Relaxed structures from a DFT study of the reaction La-O + H2O → La-OH + H-O of one molecule with one La-O bond in amorphous LaAlO3

They can include metastable forms, forms that only their symmetry keeps from distorting, and reference structures, such as a clean host or a free molecule. Many lattices were held, and may come from another functional. Learned potentials proposed many of the starting structures, and made any amorphous part.

A cell of the film after the reaction (21 Al, 2 H, 21 La and 64 O atoms), relaxed in r2SCAN+rVV10:
108
Lattice="11.4109 -0.0648 0.4733 -0.0711 11.2932 -0.0575 0.4808 -0.0543 11.5943" pbc="T T T"
La 0.863 8.683 0.432
O 9.363 2.72 0.916
O 5.934 9.549 0.913
La 4.622 0.031 1.045
O 7.481 7.211 1.019
La 8.206 9.53 1.028
Al 1.244 2.474 1.116
O 4.94 2.562 1.223
La 8.183 4.747 1.364
Al 0.453 5.631 1.527
Al 9.786 1.14 1.562
O 2.387 1.266 1.785
O 1.239 4.094 1.855
O 1.535 6.954 2.046
H 7.257 7.126 1.979
La 3.549 4.807 2.231
O 0.523 10.162 2.236
O 11.315 1.551 2.521
O 4.922 6.765 2.485
O 8.827 0.158 2.684
Al 1.18 0.447 2.761
Al 5.711 2.526 2.782
O 10.088 8.133 2.815
O 10.349 5.319 2.874
O 7.13 3.491 2.982
O 5.41 0.892 3.448
O 7.786 6.438 3.545
Al 9.5 6.683 3.579
Al 2.121 7.502 3.631
Al 5.009 8.006 3.749
O 4.643 3.521 3.824
O 3.389 8.717 3.805
O 6.207 9.358 3.817
Al 11.014 9.161 3.901
O 2.649 5.97 4.245
Al 9.059 0.114 4.413
O 1.632 0.339 4.434
O 0.793 8.367 4.414
Al 5.979 10.972 4.483
La 10.872 3.438 4.61
La 6.341 4.95 4.799
O 1.766 3.298 4.855
O 9.823 9.945 4.899
O 9.909 1.452 5.107
La 3.602 1.9 5.212
O 7.562 0.057 5.324
O 9.721 6.796 5.331
O 5.454 7.279 5.294
O 8.65 4.122 5.513
Al 2.256 4.884 5.533
La 7.724 8.431 5.534
La 2.588 9.856 5.903
O 4.877 10.934 5.892
O 0.688 5.345 6.134
Al 8.92 5.596 6.368
O 5.794 3.014 6.501
O 3.598 4.73 6.641
O 7.384 6.289 6.778
La 11.543 0.768 6.883
O 2.498 0.872 6.944
La 8.045 2.107 7.018
O 0.405 9.899 7.024
La 11.243 7.585 7.064
O 2.419 7.881 7.062
O 10.57 2.904 7.215
O 6.648 9.241 7.448
Al 5.511 10.607 7.541
Al 4.769 3.88 7.632
La 4.917 7.152 7.669
Al 11.237 4.389 7.84
O 9.833 5.475 7.844
O 9.192 8.343 8.059
O 6.433 0.568 8.449
O 4.217 9.745 8.379
O 5.535 5.102 8.601
O 9.133 0.688 8.776
O 0.611 4.057 8.848
Al 2.028 7.992 8.767
Al 7.676 8.725 8.821
O 3.94 3.034 8.932
O 0.499 7.134 8.926
O 7.922 3.169 9.189
O 11.689 0.879 9.275
La 2.451 1.284 9.254
La 7.845 5.513 9.286
O 3.33 7.145 9.555
O 6.608 7.554 9.563
La 10.607 10.084 9.62
Al 7.681 0.225 9.691
O 1.857 9.538 9.709
La 2.55 4.884 9.98
Al 3.611 9.871 10.043
O 8.096 9.871 10.067
La 10.278 2.494 10.174
O 4.093 0.235 10.542
La 5.873 2.705 10.482
O 9.678 5.392 10.831
Al 10.911 6.619 10.811
O 1.711 2.696 11.023
O 7.051 0.885 11.173
O 6.761 4.818 11.437
O 10.592 8.284 11.39
O 0.781 6.124 11.47
H 5.752 4.94 11.552
O 4.229 5.156 11.602
O 3.729 9.128 11.646
O 10.396 -0.009 11.78
La 5.537 7.478 11.76

A cell of the film after the reaction (21 Al, 2 H, 21 La and 64 O atoms), relaxed in r2SCAN+rVV10:
108
Lattice="11.4109 -0.0648 0.4733 -0.0711 11.2932 -0.0575 0.4808 -0.0543 11.5943" pbc="T T T"
La 1.038 8.606 0.421
La 4.614 0.168 0.902
O 9.363 2.677 0.933
La 8.434 9.445 1.031
Al 1.199 2.423 1.095
O 7.517 7.233 1.066
O 5.996 9.577 1.119
O 4.887 2.625 1.298
La 8.17 4.739 1.336
Al 0.453 5.576 1.535
Al 9.788 1.105 1.574
O 2.376 1.212 1.713
O 1.2 4.021 1.873
H 7.307 7.129 2.03
O 1.533 6.882 2.078
H 5.991 9.426 2.097
La 3.525 4.705 2.233
O 0.557 10.088 2.214
O 11.316 1.482 2.535
O 4.918 6.673 2.481
O 8.856 0.078 2.681
Al 1.203 0.383 2.733
Al 5.724 2.503 2.823
O 10.03 8.129 2.82
O 10.352 5.304 2.887
O 7.148 3.452 3.003
O 5.42 0.846 3.415
O 7.773 6.437 3.571
Al 9.492 6.655 3.584
Al 2.099 7.415 3.665
O 6.125 9.279 3.736
Al 4.95 7.887 3.764
O 3.359 8.631 3.821
O 4.656 3.479 3.875
Al 11.027 9.117 3.89
O 2.686 5.9 4.26
Al 9.067 0.053 4.417
O 1.661 0.294 4.404
O 0.771 8.297 4.415
Al 5.958 10.903 4.435
La 10.863 3.389 4.607
La 6.354 4.898 4.808
O 1.789 3.237 4.894
O 9.867 9.914 4.913
O 9.874 1.413 5.109
La 3.633 1.846 5.234
O 7.481 11.199 5.219
O 9.715 6.789 5.335
O 5.457 7.23 5.303
O 8.652 4.1 5.5
La 7.71 8.389 5.497
Al 2.283 4.831 5.558
La 2.589 9.798 5.901
O 4.878 10.851 5.85
O 0.706 5.317 6.115
Al 8.923 5.568 6.355
O 5.781 2.968 6.512
O 3.612 4.718 6.695
La 11.578 0.746 6.849
O 7.401 6.28 6.774
O 2.525 0.81 6.946
O 2.401 7.82 7.028
O 0.392 9.869 7.016
La 8.038 2.091 7.069
La 11.236 7.551 7.079
O 10.585 2.871 7.155
O 6.695 9.182 7.432
Al 5.537 10.535 7.492
Al 4.786 3.841 7.665
La 4.962 7.088 7.671
Al 11.25 4.345 7.802
O 9.867 5.45 7.809
O 9.227 8.312 8.222
O 4.252 9.643 8.319
O 6.446 0.506 8.372
O 5.599 5.041 8.635
Al 2.047 7.907 8.735
O 0.61 3.979 8.802
O 9.103 0.703 8.868
O 0.551 7.012 8.916
Al 7.669 8.741 8.872
O 3.937 3.034 8.98
O 7.968 3.209 9.148
O 11.698 0.847 9.234
La 2.469 1.246 9.251
La 7.957 5.545 9.305
O 3.367 7.078 9.516
O 6.607 7.541 9.577
La 10.593 10.092 9.597
Al 7.593 0.279 9.724
O 1.891 9.433 9.686
La 2.487 4.847 9.941
Al 3.656 9.722 9.989
O 8.006 9.912 10.132
La 10.299 2.474 10.191
O 4.016 0.095 10.502
La 5.851 3.113 10.613
O 9.769 5.36 10.845
Al 10.974 6.597 10.822
O 1.622 2.639 11.003
O 6.873 0.999 11.135
O 6.941 4.942 11.409
O 10.681 8.267 11.383
O 0.829 6.098 11.486
O 4.104 5.077 11.602
O 3.845 8.971 11.582
La 5.565 7.108 11.697
O 10.412 -0.039 11.786

A cell of the film after the reaction (21 Al, 2 H, 21 La and 64 O atoms), relaxed in r2SCAN+rVV10:
108
Lattice="11.3085 -0.0974 0.2055 -0.0969 11.4172 0.0077 0.2044 0.0072 11.6078" pbc="T T T"
O 10.969 3.119 0.523
O 0.984 5.815 0.504
Al 9.369 4.149 0.571
O 8.087 5.652 0.627
La 3.493 5.798 0.576
Al 1.304 10.388 0.691
O 5.11 4.081 0.931
O 6.322 10.073 0.914
O 0.884 0.659 0.962
O 2.413 3.6 1.041
O 8.149 2.996 1.191
O 3.843 1.243 1.262
Al 0.614 4.317 1.413
O 0.21 9.184 1.601
O 5.174 7.087 1.68
Al 4.185 2.893 1.813
La 10.086 7.16 1.778
O 8.805 -0.072 1.971
O 10.184 4.864 2.06
Al 7.632 9.984 2.129
O 8.109 8.285 2.226
La 6.86 4.876 2.494
O 2.205 10.414 2.466
La 4.563 10.492 2.498
La 1.697 1.442 2.866
O 5.74 2.586 2.854
O 0.925 4.074 3.143
O 3.246 5.879 3.196
Al 0.725 9.748 3.164
La 7.982 1.685 3.29
Al 4.594 6.994 3.361
O 3.465 3.081 3.483
O 6.796 10.248 3.725
O 0.03 11.17 3.832
Al 2.486 4.481 3.866
O 3.958 8.553 3.878
O 8.222 3.993 4.22
O 6.009 6.349 4.198
O 9.869 6.885 4.217
O 3.987 0.702 4.314
O 0.909 8.459 4.378
Al 4.914 2.292 4.468
La 7.696 7.899 4.741
La 10.367 4.545 4.88
Al 2.578 8.567 4.988
O 6.512 1.709 5.074
O 0.309 2.141 5.116
Al 10.772 0.484 5.368
O 9.102 0.917 5.35
O 2.004 4.256 5.529
Al 10.807 7.669 5.501
Al 3.5 0.172 5.903
O 2.627 10.06 5.888
O 4.728 3.239 6.003
O 9.694 8.917 6.055
O 2.961 7.413 6.202
La 7.022 11.228 6.16
Al 1.482 2.736 6.279
La 6.991 4.046 6.306
O 11.199 6.336 6.57
O 2.531 1.393 6.74
O 7.939 6.298 6.653
O 6.697 8.771 6.803
O 9.32 3.924 7.044
O 10.927 11.29 7.01
O 4.747 11.354 7.041
La 2.066 5.701 7.362
La 4.385 8.875 7.411
Al 9.838 9.924 7.488
O 7.081 1.783 7.712
O 0.785 3.39 7.731
Al 7.018 7.29 7.765
O 5.343 6.663 7.917
La 9.757 1.861 7.974
La 4.562 2.201 8.147
O 8.449 10.826 8.071
La 9.736 5.778 8.59
La 1.306 11.159 8.601
H 7.294 1.822 8.663
O 6.151 4.044 8.684
O 10.792 9.168 8.71
O 2.826 9.501 8.896
O 3.486 4.538 9.039
Al 5.053 5.376 9.051
O 7.954 7.277 9.244
O 0.776 5.793 9.315
O 11.256 1.308 9.689
O 2.877 1.415 9.87
La 1.347 3.286 10.037
O 5.3 9.059 10.019
La 7.039 10.828 10.139
O 8.433 1.611 10.151
H 8.947 2.491 10.284
O 9.326 4.035 10.329
O 5.498 1.192 10.413
Al 3.571 9.095 10.411
Al 10.492 9.14 10.427
O 5.534 5.898 10.639
Al 1.058 6.847 10.684
O 0.511 10.281 10.779
La 6.859 3.531 10.886
O 2.641 7.662 10.875
O 10.792 7.527 11.023
O 9.002 9.874 10.984
Al 3.916 0.785 11.159
La 6.976 7.594 11.468
O 3.234 10.469 11.516
La 10.307 0.671 11.789

A cell of the film with the gas or its products, at a minimum along the reaction's path (21 Al, 2 H, 21 La and 64 O atoms), relaxed in r2SCAN+rVV10:
108
Lattice="11.4109 -0.0648 0.4733 -0.0711 11.2932 -0.0575 0.4808 -0.0543 11.5943" pbc="T T T"
O 3.299 8.983 0.096
O 10.131 10.85 0.444
La 0.661 8.779 0.495
O 9.396 2.445 0.882
Al 1.24 2.395 0.985
La 4.501 11.116 1.114
La 8.357 4.632 1.286
Al 0.636 5.684 1.336
O 4.869 2.735 1.525
O 5.816 8.872 1.508
La 8.2 9.161 1.532
Al 9.873 0.905 1.593
O 2.44 1.271 1.725
O 1.205 4.04 1.677
O 1.688 6.934 2.005
O 0.664 10.162 2.339
La 3.485 4.62 2.395
O 11.38 1.494 2.494
O 10.488 5.501 2.522
O 4.944 6.545 2.55
O 8.86 0.081 2.787
Al 1.264 0.471 2.765
O 7.936 6.778 2.836
O 10.202 8.215 2.906
Al 5.839 2.603 2.962
O 7.31 3.493 2.966
Al 5.258 8.291 3.266
Al 2.321 7.566 3.548
O 5.468 0.984 3.604
Al 9.555 6.618 3.583
O 3.548 8.858 3.551
O 6.531 9.627 3.789
Al 11.123 9.208 4.025
O 4.898 3.655 4.081
La 11.048 3.557 4.226
La 6.382 5.527 4.287
O 1.718 0.412 4.437
O 1.992 3.452 4.448
O 2.774 6.102 4.379
O 0.971 8.38 4.43
Al 9.18 0.279 4.495
O 9.235 4.995 4.554
Al 6.129 11.11 4.619
O 10.04 1.684 5.048
O 5.59 7.617 5.005
O 10.057 10.182 5.023
La 3.58 1.906 5.158
H 8.082 3.523 5.263
O 9.571 7.217 5.341
O 7.713 0.203 5.496
Al 2.255 4.892 5.496
La 7.771 8.68 5.676
O 0.569 5.12 5.926
La 2.687 9.791 5.861
O 5 10.893 5.991
O 7.69 3.891 6.082
H 6.133 3.141 6.208
Al 8.773 5.582 6.157
O 7.3 6.442 6.595
O 5.525 2.597 6.769
O 3.397 4.495 6.767
La 11.573 0.679 6.864
O 2.514 0.882 6.917
La 11.219 7.565 7.03
O 2.46 7.84 7.036
O 0.446 9.841 7.005
La 8.052 1.876 7.515
O 10.373 2.712 7.579
O 9.734 5.43 7.617
La 4.997 7.113 7.559
O 6.601 9.199 7.641
Al 11.1 4.303 7.726
Al 5.486 10.572 7.689
Al 4.636 3.77 7.768
O 9.171 8.424 8.272
O 4.097 9.791 8.432
O 5.539 5.051 8.487
O 6.43 0.424 8.716
O 0.613 4.177 8.704
Al 2.047 7.941 8.745
O 0.456 7.18 8.857
Al 7.613 8.691 9.037
La 2.535 1.093 9.244
O 3.957 2.974 9.164
O 11.727 0.728 9.278
La 7.879 5.436 9.267
O 9.053 0.624 9.366
O 7.77 3.133 9.417
O 3.401 7.07 9.463
O 6.566 7.41 9.603
O 1.821 9.408 9.79
La 10.523 9.996 9.762
La 2.512 4.832 9.869
Al 7.517 0.143 10.129
Al 3.573 9.711 10.143
La 10.517 2.502 10.203
O 7.891 9.749 10.412
O 9.82 5.236 10.738
O 3.954 0.059 10.756
Al 10.964 6.542 10.751
O 1.515 2.541 10.887
La 5.793 3.068 10.896
O 0.966 6.18 11.294
O 6.733 0.786 11.54
O 6.99 5.068 11.504
O 10.395 8.044 11.505
O 4.062 4.916 11.646
La 5.3 7.012 11.674

A cell of the film after the reaction (21 Al, 2 H, 21 La and 64 O atoms), relaxed in r2SCAN+rVV10:
108
Lattice="11.4109 -0.0648 0.4733 -0.0711 11.2932 -0.0575 0.4808 -0.0543 11.5943" pbc="T T T"
O 10.161 10.857 0.425
La 0.588 8.851 0.511
O 9.387 2.444 0.843
Al 1.22 2.383 1.024
La 4.469 11.132 1.063
La 8.391 4.632 1.282
Al 0.623 5.715 1.405
O 4.869 2.685 1.523
O 5.847 8.859 1.482
La 8.198 9.188 1.47
Al 9.873 0.915 1.566
O 1.223 4.062 1.636
O 2.393 1.203 1.718
O 1.71 6.945 2.029
La 3.516 4.64 2.393
O 0.617 10.106 2.41
O 11.345 1.496 2.531
O 5.005 6.521 2.544
O 10.489 5.445 2.622
O 8.803 0.122 2.726
O 10.235 8.213 2.67
Al 1.214 0.421 2.784
O 7.317 3.497 2.921
O 7.954 6.767 2.852
Al 5.849 2.584 2.964
Al 5.31 8.25 3.265
O 3.616 8.849 3.537
O 5.458 0.959 3.581
Al 9.58 6.672 3.565
Al 2.369 7.581 3.552
O 6.56 9.589 3.772
O 4.923 3.643 4.078
Al 11.012 9.042 4.088
O 1.95 3.449 4.342
La 10.986 3.578 4.282
La 6.472 5.478 4.315
Al 9.143 0.324 4.429
O 1.7 0.443 4.448
O 2.817 6.102 4.38
O 1.061 8.412 4.445
Al 6.105 11.068 4.581
O 9.226 5.183 4.726
O 10.072 10.29 4.949
O 5.631 7.564 5.016
O 9.925 7.651 5.048
O 9.91 1.745 5.07
La 3.562 1.924 5.151
Al 2.253 4.849 5.419
O 7.684 0.191 5.452
La 7.888 8.735 5.63
La 2.666 9.799 5.833
O 0.597 5.116 5.908
O 4.987 10.827 5.956
Al 8.726 5.434 6.352
O 7.565 4.082 6.522
O 3.346 4.241 6.628
O 7.517 6.645 6.586
La 11.548 0.649 6.818
O 2.498 0.845 6.909
O 5.384 2.337 6.974
La 11.29 7.53 7.014
O 2.486 7.836 7.031
O 0.409 9.831 6.981
H 6.781 4.414 7.074
La 8.105 1.911 7.327
O 10.37 2.764 7.492
La 5.056 7.189 7.487
O 6.67 9.209 7.607
Al 5.496 10.51 7.637
H 5.492 1.643 7.668
Al 4.582 3.743 7.721
Al 11.184 4.297 7.738
O 9.839 5.47 7.694
O 5.702 5.017 8.036
O 9.238 8.422 8.27
O 4.162 9.703 8.427
O 6.362 0.477 8.597
O 0.705 4.023 8.678
Al 2.112 7.858 8.751
O 0.544 7.046 8.854
Al 7.659 8.659 8.996
O 9.024 0.615 9.209
O 11.708 0.741 9.242
La 2.492 1.23 9.206
O 3.975 3.145 9.245
La 7.937 5.404 9.328
O 7.795 3.106 9.421
O 3.46 6.935 9.417
O 6.604 7.369 9.556
La 10.524 9.997 9.699
O 1.84 9.339 9.753
Al 7.489 0.17 10.003
La 2.431 4.833 10.032
Al 3.554 9.77 10.101
La 10.448 2.479 10.156
O 7.862 9.781 10.329
O 3.891 0.13 10.679
O 9.881 5.199 10.732
Al 10.965 6.562 10.738
O 1.474 2.522 10.928
La 5.823 3.054 10.919
O 6.698 0.785 11.429
O 0.9 6.251 11.383
O 10.331 8.072 11.386
O 7.039 5.071 11.489
O 3.853 8.993 11.633
O 4.133 4.946 11.665
La 5.319 7.053 11.664
